Relaxed structures from a DFT study of interstitial H at the 1/2⟨111⟩ screw dislocation in Fe (Im-3m)

They can include metastable forms and reference structures, such as a clean host or a free molecule. Learned potentials proposed many of the starting structures, and made any amorphous part.

The defect in the perfect supercell (Fe216H, net moment 481.7 μB), relaxed in RPBE with the first 21 atoms held:
217
Lattice="18.6945 0 -0.8262 10.5157 18.2137 0 0 0 7.4357" pbc="T T T"
Fe 7.01 8.095 0
Fe 21.031 12.142 0
Fe 9.347 8.095 0.826
Fe 16.358 12.142 0.826
Fe 8.179 6.071 1.652
Fe 22.2 10.119 1.652
Fe 18.695 12.142 1.652
Fe 7.01 8.095 2.479
Fe 21.031 12.142 2.479
Fe 9.347 8.095 3.305
Fe 16.358 12.142 3.305
Fe 8.179 6.071 4.131
Fe 22.2 10.119 4.131
Fe 18.695 12.142 4.131
Fe 7.01 8.095 4.957
Fe 21.031 12.142 4.957
Fe 9.347 8.095 5.783
Fe 16.358 12.142 5.783
Fe 8.179 6.071 6.61
Fe 22.2 10.119 6.61
Fe 18.695 12.142 6.61
Fe 7.012 -0.001 0.001
Fe 3.511 2.025 0.002
Fe 10.512 2.024 -0.001
Fe 17.524 2.073 -0.049
Fe 7.012 4.048 0.001
Fe 14.017 4.053 -0.001
Fe 3.509 6.075 0
Fe 10.514 6.072 0
Fe 17.527 6.081 0
Fe 14.019 8.098 0.001
Fe 21.033 8.099 -0.001
Fe 10.515 10.117 0
Fe 17.526 10.121 0
Fe 7.009 12.138 0.001
Fe 14.022 12.14 0
Fe 10.518 14.158 -0.001
Fe 17.527 14.165 0
Fe 24.533 14.16 0.001
Fe 14.026 16.186 0.001
Fe 21.028 16.188 -0.001
Fe 24.519 18.209 -0.005
Fe 9.345 -0.001 0.826
Fe 5.845 2.024 0.828
Fe 12.845 2.025 0.824
Fe 9.346 4.048 0.826
Fe 2.343 4.055 0.826
Fe 16.354 4.063 0.827
Fe 5.844 6.072 0.826
Fe 12.85 6.075 0.827
Fe 19.867 6.08 0.825
Fe 16.357 8.1 0.827
Fe 5.842 10.117 0.827
Fe 12.852 10.118 0.827
Fe 19.864 10.121 0.826
Fe 9.347 12.138 0.826
Fe 23.367 12.14 0.827
Fe 12.857 14.158 0.825
Fe 19.862 14.165 0.826
Fe 9.348 16.177 0.825
Fe 16.36 16.188 0.827
Fe 23.361 16.184 0.825
Fe 12.861 18.211 0.828
Fe 26.82 18.166 0.808
H 17.527 1.008 1.239
Fe 4.679 -0.001 1.655
Fe 11.678 -0.001 1.651
Fe 1.185 2.031 1.653
Fe 8.179 2.024 1.653
Fe 15.174 2.031 1.652
Fe 4.678 4.05 1.653
Fe 11.68 4.05 1.652
Fe 18.699 4.063 1.652
Fe 15.186 6.08 1.654
Fe 4.675 8.096 1.652
Fe 11.683 8.096 1.653
Fe 18.696 8.1 1.652
Fe 8.178 10.116 1.653
Fe 15.189 10.12 1.653
Fe 11.685 12.138 1.652
Fe 8.177 14.158 1.653
Fe 15.192 14.163 1.653
Fe 22.197 14.163 1.653
Fe 11.695 16.174 1.651
Fe 18.695 16.188 1.653
Fe 25.694 16.174 1.654
Fe 7.013 -0.001 2.479
Fe 3.513 2.025 2.481
Fe 10.513 2.024 2.478
Fe 17.527 2.073 2.529
Fe 7.012 4.048 2.479
Fe 14.015 4.054 2.479
Fe 3.508 6.075 2.478
Fe 10.514 6.072 2.479
Fe 17.526 6.081 2.479
Fe 14.019 8.098 2.48
Fe 21.033 8.099 2.478
Fe 10.515 10.117 2.479
Fe 17.526 10.121 2.479
Fe 7.009 12.138 2.479
Fe 14.022 12.14 2.478
Fe 10.517 14.158 2.479
Fe 17.527 14.165 2.479
Fe 24.531 14.158 2.481
Fe 14.029 16.184 2.48
Fe 21.029 16.188 2.478
Fe 10.57 18.166 2.498
Fe 24.528 18.211 2.478
Fe 9.346 -0.001 3.304
Fe 5.846 2.025 3.306
Fe 12.848 2.025 3.303
Fe 9.346 4.048 3.305
Fe 2.341 4.053 3.306
Fe 16.351 4.065 3.31
Fe 5.844 6.072 3.305
Fe 12.849 6.075 3.306
Fe 19.866 6.079 3.304
Fe 16.357 8.101 3.306
Fe 5.842 10.117 3.305
Fe 12.852 10.119 3.305
Fe 19.864 10.121 3.304
Fe 9.347 12.138 3.305
Fe 23.366 12.139 3.306
Fe 12.856 14.161 3.305
Fe 19.862 14.165 3.305
Fe 9.346 16.176 3.307
Fe 16.361 16.188 3.306
Fe 23.363 16.185 3.304
Fe 12.87 18.21 3.311
Fe 26.867 18.206 3.312
Fe 4.683 -0.001 4.135
Fe 11.679 -0.001 4.129
Fe 1.179 2.027 4.136
Fe 8.179 2.024 4.131
Fe 15.182 2.028 4.131
Fe 4.678 4.05 4.132
Fe 11.68 4.05 4.131
Fe 18.699 4.059 4.131
Fe 15.185 6.081 4.133
Fe 4.675 8.096 4.131
Fe 11.683 8.096 4.131
Fe 18.695 8.101 4.13
Fe 8.178 10.116 4.131
Fe 15.189 10.12 4.131
Fe 11.684 12.139 4.131
Fe 8.176 14.158 4.133
Fe 15.192 14.164 4.131
Fe 22.198 14.164 4.131
Fe 11.69 16.181 4.134
Fe 18.695 16.189 4.131
Fe 25.7 16.182 4.132
Fe 7.013 -0.001 4.958
Fe 14.014 -0.002 4.954
Fe 3.513 2.025 4.96
Fe 10.513 2.024 4.956
Fe 17.526 2.032 4.958
Fe 7.012 4.048 4.958
Fe 14.016 4.053 4.957
Fe 3.508 6.075 4.957
Fe 10.514 6.072 4.957
Fe 17.526 6.081 4.957
Fe 14.019 8.099 4.959
Fe 21.033 8.099 4.956
Fe 10.515 10.117 4.957
Fe 17.526 10.121 4.957
Fe 7.009 12.138 4.958
Fe 14.022 12.141 4.957
Fe 10.517 14.159 4.958
Fe 17.527 14.165 4.957
Fe 24.533 14.161 4.958
Fe 14.027 16.186 4.959
Fe 21.029 16.188 4.956
Fe 10.521 18.21 4.963
Fe 2.344 -0.002 5.787
Fe 9.345 -0.001 5.783
Fe 5.845 2.024 5.785
Fe 12.845 2.025 5.781
Fe 9.346 4.048 5.783
Fe 2.342 4.054 5.784
Fe 16.354 4.059 5.784
Fe 5.844 6.072 5.783
Fe 12.85 6.074 5.784
Fe 19.868 6.082 5.781
Fe 16.357 8.1 5.784
Fe 5.842 10.117 5.784
Fe 12.852 10.119 5.784
Fe 19.864 10.121 5.783
Fe 9.347 12.138 5.784
Fe 23.367 12.14 5.784
Fe 12.855 14.161 5.783
Fe 19.862 14.165 5.783
Fe 9.347 16.183 5.784
Fe 16.361 16.188 5.785
Fe 23.363 16.186 5.782
Fe 26.868 18.211 5.779
Fe 4.679 -0.001 6.612
Fe 11.675 -0.001 6.606
Fe 1.176 2.028 6.61
Fe 8.179 2.024 6.61
Fe 15.179 2.027 6.605
Fe 4.678 4.05 6.61
Fe 11.681 4.05 6.609
Fe 18.701 4.065 6.605
Fe 15.187 6.079 6.611
Fe 4.675 8.096 6.609
Fe 11.683 8.096 6.61
Fe 18.696 8.101 6.609
Fe 8.178 10.116 6.61
Fe 15.189 10.12 6.61
Fe 11.685 12.139 6.609
Fe 8.177 14.159 6.61
Fe 15.192 14.164 6.61
Fe 22.197 14.164 6.609
Fe 11.689 16.183 6.61
Fe 18.695 16.189 6.61
Fe 25.699 16.181 6.607
Fe 10.522 18.206 7.43
